Relaxed surfaces of Hf7N8 (P-1)

Miller indices refer to the conventional cell with roughly a = 5.5 Å, b = 5.5 Å, c = 6.4 Å, alpha = 90.0°, beta = 73.1°, gamma = 80.3°. A slab's termination, or an adsorbate's site, needn't be the most stable one. Unless it was free, the lattice is the bulk crystal's, which may come from another functional.

A (212) slab (28 Hf and 32 N atoms), relaxed in r2SCAN:
60
Lattice="7.11 0 0 -1.385 11.3879 0 0 0 21.9599" pbc="T T F"
N 4.31 8.545 7.401
N 4.14 1.356 7.64
N 1.644 2.903 7.622
Hf 3.75 3.469 7.615
N 5.725 4.43 7.64
N 2.92 5.691 7.61
N 0.066 7.083 7.609
N 1.468 9.942 7.554
Hf 2.051 0.745 7.697
Hf 0.74 4.873 7.692
Hf 2.234 7.851 7.725
Hf 3.659 10.719 7.694
N -1.347 11.211 7.67
Hf 5.011 6.454 7.777
Hf -0.693 9.19 7.752
N 3.637 3.555 9.677
N 2.157 0.689 9.789
N 0.782 4.958 9.769
N 5.03 6.331 9.841
N 2.156 7.786 9.797
N -0.577 9.247 9.811
Hf 1.567 9.949 9.824
N 3.608 10.73 9.773
Hf 7.085 0.013 9.892
Hf 4.335 1.479 9.921
N 6.456 2.092 9.899
Hf 1.446 2.819 9.894
Hf 5.771 4.154 9.933
Hf 2.935 5.663 9.909
Hf 0.007 7.103 9.928
Hf 0.829 4.958 12.032
Hf 2.175 7.907 12.027
Hf 3.611 10.582 12.039
Hf 2.246 0.66 12.068
Hf 6.379 2.112 12.136
N 1.414 2.814 12.149
N 2.917 5.729 12.119
Hf 5.011 6.398 12.051
Hf -0.61 9.242 12.066
N 1.49 9.969 12.061
N 4.338 1.33 12.187
N 5.79 4.275 12.163
N 0.055 7.103 12.191
N -1.321 11.372 12.171
N 4.309 8.506 12.283
Hf 1.53 2.87 14.208
Hf 5.712 4.21 14.235
Hf 2.935 5.607 14.183
N 2.183 0.85 14.29
Hf 4.287 1.342 14.265
N 5.026 6.37 14.35
Hf 0.096 7.188 14.268
N 2.222 7.631 14.32
Hf 4.197 8.592 14.345
N -0.808 9.158 14.338
N 3.807 10.705 14.32
Hf -1.215 11.316 14.263
N 6.478 2.119 14.406
N 0.771 4.978 14.351
N 3.637 3.516 14.559

A (212) slab with H added as an adsorbate (1 H, 28 Hf and 32 N atoms), relaxed in r2SCAN with the first 30 atoms held:
61
Lattice="7.11 0 0 -1.385 11.3879 0 0 0 21.9599" pbc="T T F"
N 4.31 8.545 6.151
N 1.468 9.942 6.304
Hf 2.051 0.745 6.447
N 4.14 1.356 6.39
N 1.644 2.903 6.372
Hf 3.75 3.469 6.365
N 5.725 4.43 6.39
Hf 0.74 4.873 6.442
N 2.92 5.691 6.36
N 0.066 7.083 6.359
Hf 3.659 10.719 6.444
N -1.347 11.211 6.42
Hf 5.011 6.454 6.527
Hf 2.234 7.851 6.475
Hf -0.693 9.19 6.502
N 3.637 3.555 8.427
N 2.157 0.689 8.539
N 0.782 4.958 8.519
N 2.156 7.786 8.547
N 3.608 10.73 8.523
Hf 7.085 0.013 8.642
N 6.456 2.092 8.649
Hf 1.446 2.819 8.644
N 5.03 6.331 8.591
N -0.577 9.247 8.561
Hf 1.567 9.949 8.574
Hf 4.335 1.479 8.671
Hf 5.771 4.154 8.683
Hf 2.935 5.663 8.659
Hf 0.007 7.103 8.678
Hf 2.248 0.66 10.82
Hf 0.82 4.99 10.789
Hf 5.03 6.407 10.812
Hf 2.155 7.894 10.797
Hf -0.603 9.212 10.833
N 1.492 9.966 10.813
Hf 3.617 10.579 10.788
N 4.343 1.327 10.942
Hf 6.377 2.125 10.886
N 1.411 2.816 10.9
N 5.794 4.279 10.924
N 2.919 5.736 10.874
N 0.057 7.103 10.942
N -1.316 11.366 10.926
N 4.312 8.506 11.04
Hf 2.935 5.617 12.938
N 2.182 0.862 13.036
Hf 4.296 1.333 13.022
Hf 1.539 2.874 12.958
Hf 5.722 4.233 13.002
Hf -1.207 11.31 13.015
N 6.471 2.134 13.146
N 0.778 4.967 13.067
N 5.022 6.364 13.071
N 2.239 7.629 13.059
Hf 4.197 8.592 13.106
N -0.813 9.177 13.069
N 3.814 10.713 13.071
N 3.635 3.524 13.301
Hf 0.112 7.225 13.272
H -0.008 7.051 15.154
